Relaxed point defects in KRh5P3 (P4/nmm)

Each is one defect in a periodic cell, named by the atoms that it adds and removes. Nearby atoms may have rearranged, and its site needn't be the most stable one. Unless it was free, the lattice is the bulk crystal's, which may come from another functional.

One interstitial He atom (HeK4P12Rh20), relaxed in r2SCAN with the lattice free:
37
Lattice="-3.9019 -3.9022 0.001 -0.0001 7.8043 -0.0019 0.0002 -19.504 -21.6658" pbc="T T T"
Rh -2.927 -20.431 -21.655
Rh -0.976 -18.48 -21.657
Rh -2.927 -16.529 -21.656
Rh -0.976 -14.577 -21.655
P -2.927 -18.479 -20.284
P -2.927 -14.577 -20.285
Rh -2.927 -16.528 -18.905
Rh -0.976 -14.577 -18.904
Rh -2.927 -12.626 -18.906
Rh -0.976 -10.675 -18.907
P -0.976 -16.527 -17.544
P -0.976 -12.626 -17.545
Rh -2.927 -16.527 -16.118
Rh -0.976 -14.576 -16.115
Rh -2.927 -12.625 -16.119
Rh -0.976 -10.674 -16.121
P -2.929 -14.576 -14.859
P -2.924 -10.674 -14.86
K -0.976 -12.618 -13.162
K -0.976 -8.73 -13.164
He -0.976 -6.782 -10.798
K -2.934 -6.782 -8.482
K -2.919 -2.879 -8.483
P -0.976 -4.828 -6.786
P -0.976 -0.931 -6.787
Rh -2.927 -4.83 -5.527
Rh -0.976 -2.879 -5.525
Rh -2.927 -0.928 -5.528
Rh -0.976 1.023 -5.532
P -2.927 -2.879 -4.101
P -2.927 1.023 -4.102
Rh -2.927 -4.829 -2.74
Rh -0.976 -2.878 -2.739
Rh -2.927 -0.927 -2.741
Rh -0.976 1.024 -2.743
P -0.976 -0.927 -1.361
P -0.976 2.975 -1.362
